Relaxed structures: Cmcm Al2TiO5(010) on P-4m2 AlInP2(100) [zincblende (110)]

2 cells of Al2TiO5(010) on 3 of AlInP2(100), with [100] along [011]; the film is strained by +1.8% and −3.2% in the plane and +1.0% along its normal. The learned potential PET-MAD placed the film on the substrate, for up to three pairs of terminations. DFT then relaxed up to 6 Å on each side of the interface, with the rest of the substrate held and the rest of the film rigid, and the same atoms of each slab alone.

The strained slab of Cmcm Al2TiO5(010) alone (32 Al, 80 O and 16 Ti atoms), relaxed in r2SCAN+rVV10:
128
Lattice="3.9996 5.688 0 -7.9992 5.688 0 0 0 32" pbc="T T F"
O -2.611 4.608 6.957
O -4.913 6.253 7.016
O -0.379 7.288 7.016
O -2.682 8.932 6.956
Al -1.462 3.793 7.977
Ti -3.75 5.421 8.035
Ti -1.543 8.119 8.035
Al -3.831 9.747 7.975
Al 0.776 6.468 8.093
Al -6.068 7.073 8.092
O -1.977 2.123 8.229
O -0.062 4.839 8.223
O -7.313 5.728 8.23
O -5.234 8.705 8.218
O 0.52 2.383 8.893
O 2.186 5.469 8.893
O -4.647 3.927 9.021
O -2.646 6.77 9.022
Ti -0.646 1.082 9.621
Ti 1.354 3.925 9.617
O -2.182 4.306 9.575
O -5.166 6.431 9.576
O -0.126 7.109 9.577
O -3.111 9.233 9.574
Al -3.165 2.885 10.034
Al -6.128 4.968 10.033
Al -1.178 5.712 10.036
Al -4.111 7.825 10.036
O -1.72 1.896 10.874
O 0.236 4.678 10.871
O -7.571 5.955 10.874
O -5.527 8.86 10.871
O -5.691 4.689 11.749
O -3.6 3.162 11.75
O -1.588 6.024 11.751
O -3.704 7.515 11.751
Al -2.213 2.195 12.619
Al -0.213 5.039 12.619
Al -7.077 5.656 12.619
Al -5.078 8.5 12.619
Ti -4.645 3.926 13.033
Ti -2.646 6.771 13.033
O -1.101 3.538 13.1
O 0.898 6.382 13.1
O -6.188 7.155 13.1
O -4.188 9.999 13.1
O -0.645 1.08 13.529
O 1.355 3.924 13.529
O -3.647 5.349 13.816
O -1.648 8.193 13.816
O -3.19 2.891 14.248
O -6.101 4.96 14.249
O -1.19 5.735 14.248
O -4.101 7.804 14.249
Ti 0.354 2.501 14.313
Ti 2.354 5.345 14.313
Al -2.077 4.234 14.728
Al -5.212 6.461 14.726
Al -0.077 7.078 14.728
Al -3.212 9.305 14.726
O -0.722 3.238 15.614
O 1.278 6.082 15.614
O -6.566 7.459 15.615
O -4.566 10.303 15.615
O -2.567 4.612 16.443
O -4.724 6.081 16.442
O -0.567 7.456 16.443
O -2.724 8.925 16.442
Al -1.213 3.616 17.329
Al 0.786 6.461 17.329
Al -6.077 7.078 17.329
Al -4.078 9.922 17.329
Ti -3.645 5.348 17.743
Ti -1.646 8.193 17.743
O -2.101 2.116 17.811
O -0.102 4.96 17.811
O -7.188 5.733 17.81
O -5.188 8.577 17.81
O 0.355 2.502 18.239
O 2.355 5.346 18.239
O -4.647 3.927 18.527
O -2.647 6.771 18.527
Ti -0.645 1.079 19.024
Ti 1.354 3.923 19.024
O -2.19 4.313 18.958
O -5.101 6.382 18.96
O -0.191 7.157 18.958
O -3.101 9.226 18.96
Al -3.076 2.812 19.439
Al -6.212 5.039 19.437
Al -1.077 5.656 19.439
Al -4.212 7.883 19.437
O -1.696 1.835 20.299
O 0.303 4.679 20.299
O -7.593 6.014 20.297
O -5.593 8.858 20.297
O -3.547 3.14 21.189
O -5.741 4.708 21.184
O -1.547 5.984 21.189
O -3.741 7.552 21.184
Al -2.11 2.122 22.018
Al -0.11 4.966 22.018
Al -7.179 5.726 22.017
Al -5.18 8.57 22.017
Ti -4.646 3.926 22.432
Ti -2.646 6.77 22.432
O -1.153 3.575 22.47
O 0.846 6.419 22.47
O -6.139 7.12 22.46
O -4.139 9.964 22.46
O -0.645 1.082 23.015
O 1.354 3.926 23.015
O -3.654 5.354 23.209
O -1.655 8.198 23.209
O -3.281 2.957 23.843
O -6.021 4.903 23.827
O -1.281 5.801 23.843
O -4.021 7.747 23.827
Ti 0.355 2.501 24.007
Al -1.978 4.165 24.006
Ti 2.355 5.345 24.007
Al -5.307 6.527 23.994
Al 0.022 7.009 24.006
Al -3.307 9.371 23.994
O -0.803 3.337 25.039
O 1.197 6.181 25.039
O -6.481 7.356 25.032
O -4.481 10.2 25.032

The interface (47 Al, 15 In, 80 O, 30 P and 16 Ti atoms), relaxed in r2SCAN+rVV10:
188
Lattice="3.9996 5.688 0 -7.9992 5.688 0 0 0 51.2" pbc="T T F"
P -0.003 1.447 6.587
P -4.002 7.135 6.587
P -0.003 7.135 6.587
Al -2.002 2.474 7.261
Al -6.002 8.162 7.261
Al -2.002 8.162 7.261
In 0.002 0.021 8.711
In -3.998 5.709 8.711
In 0.002 5.709 8.711
P -2 4.163 8.879
P 2 4.163 8.879
P -2 9.851 8.879
P 0.001 1.526 10.798
P -3.999 7.214 10.798
P 0.001 7.214 10.798
Al -1.999 2.829 10.856
Al -5.998 8.517 10.856
Al -1.998 8.517 10.856
In 0 0 12.828
P -2 4.138 12.828
P 2 4.138 12.828
In -4 5.688 12.828
In 0 5.688 12.828
P -2 9.826 12.828
P 0 1.55 14.827
Al -2 2.844 14.827
Al 2 2.844 14.827
P -4 7.238 14.827
P 0 7.238 14.827
Al -2 8.532 14.827
In 0 0 16.827
P -2 4.138 16.827
P 2 4.138 16.827
In -4 5.688 16.827
In 0 5.688 16.827
P -2 9.826 16.827
P 0 1.55 18.827
Al -2 2.844 18.827
Al 2 2.844 18.827
P -4 7.238 18.827
P 0 7.238 18.827
Al -2 8.532 18.827
P -2.015 4.224 20.682
In -3.969 11.328 20.778
P 1.986 4.136 20.864
In -4.042 5.72 20.874
In -0.004 5.739 20.881
P -1.995 9.759 20.899
Al -2.001 2.909 22.603
P 0 1.612 22.721
P 0.013 7.307 22.9
Al -5.972 8.552 22.908
P -4.046 7.168 22.981
Al -2.067 8.493 22.972
In -4.13 11.172 24.367
P -1.861 4.058 24.519
In -3.975 5.225 24.678
In 0.1 5.577 24.744
P 2.019 3.977 25.021
P -2.213 9.769 25.029
O 0.764 6.24 26.842
O -1.44 7.613 26.826
O -3.625 5.281 26.917
O -1.36 3.611 27
Al -2.595 8.752 27.536
Al 2.039 5.408 27.823
O -0.669 1.023 27.921
Al -0.166 2.697 27.884
Al -4.82 6.092 27.981
O -4.01 7.73 28.023
Ti -2.481 4.393 28.07
Ti -0.336 7.081 28.066
O 1.119 3.857 28.216
O -5.969 4.652 28.184
O -6.257 7.064 28.748
O -4.567 10.131 28.716
O -3.412 2.907 28.942
O -1.355 5.686 29.007
O -1.84 8.157 29.333
O 1.16 6.089 29.372
O -0.921 3.196 29.487
O -3.912 5.441 29.457
Ti -7.415 5.719 29.461
Ti -5.369 8.602 29.461
Al -1.946 1.836 29.945
Al -4.969 3.962 29.854
Al 0.144 4.625 29.879
Al -2.859 6.835 29.922
O -0.488 0.839 30.713
O -6.358 4.916 30.744
O -4.257 7.853 30.723
O 1.528 3.646 30.758
O -2.364 2.095 31.633
O -4.456 3.646 31.588
O -0.326 4.994 31.6
O -2.451 6.505 31.622
Al -0.967 1.161 32.481
Al 1.033 4.006 32.481
Al -5.831 4.623 32.481
Al -3.832 7.467 32.481
Ti -3.399 2.894 32.894
Ti -1.4 5.738 32.894
O 0.145 2.505 32.962
O 2.144 5.349 32.962
O -4.942 6.122 32.961
O -2.942 8.966 32.961
O -7.398 5.735 33.391
O -5.398 8.579 33.391
O -2.401 4.316 33.678
O -0.402 7.16 33.678
O -1.944 1.858 34.109
O -4.855 3.927 34.111
O 0.056 4.702 34.109
O -2.855 6.771 34.111
Ti -6.399 7.156 34.175
Ti -4.399 10 34.175
Al -0.831 3.201 34.59
Al -3.966 5.428 34.588
Al 1.169 6.045 34.59
Al -1.966 8.272 34.588
O 0.524 2.205 35.476
O 2.524 5.049 35.476
O -5.32 6.426 35.477
O -3.32 9.27 35.477
O -1.321 3.579 36.305
O -3.478 5.048 36.303
O 0.679 6.423 36.305
O -1.478 7.892 36.303
Al 0.033 2.583 37.191
Al 2.032 5.428 37.191
Al -4.831 6.045 37.191
Al -2.832 8.889 37.191
Ti -2.399 4.316 37.605
Ti -0.4 7.16 37.605
O -0.855 1.083 37.673
O 1.144 3.927 37.673
O -5.942 4.7 37.672
O -3.942 7.544 37.672
O -6.398 7.157 38.101
O -4.399 10.001 38.101
O -3.401 2.894 38.389
O -1.401 5.738 38.389
O -0.944 3.28 38.82
O -3.855 5.349 38.822
O 1.055 6.124 38.82
O -1.855 8.193 38.822
Ti -7.399 5.734 38.886
Ti -5.399 8.578 38.886
Al -1.831 1.779 39.3
Al -4.965 4.006 39.298
Al 0.169 4.623 39.3
Al -2.966 6.85 39.298
O -0.45 0.802 40.16
O 1.549 3.646 40.16
O -6.347 4.981 40.159
O -4.347 7.825 40.159
O -4.495 3.675 41.046
O -2.495 6.519 41.046
O -2.301 2.107 41.05
O -0.301 4.951 41.05
Al -0.864 1.089 41.88
Al 1.136 3.933 41.88
Al -5.933 4.693 41.879
Al -3.934 7.537 41.879
O 0.092 2.542 42.332
Ti -3.4 2.893 42.294
O 2.092 5.386 42.332
Ti -1.4 5.737 42.294
O -4.893 6.087 42.322
O -2.893 8.931 42.322
O -7.399 5.737 42.877
O -5.399 8.581 42.877
O -2.408 4.321 43.071
O -0.409 7.165 43.071
O -2.035 1.924 43.704
O -4.774 3.87 43.689
O -0.035 4.768 43.704
O -2.775 6.714 43.689
Al -0.732 3.132 43.868
Al -4.061 5.494 43.855
Al 1.268 5.976 43.868
Ti -6.398 7.156 43.869
Al -2.062 8.338 43.855
Ti -4.398 10 43.869
O 0.443 2.304 44.901
O 2.443 5.148 44.901
O -5.235 6.323 44.894
O -3.235 9.167 44.894
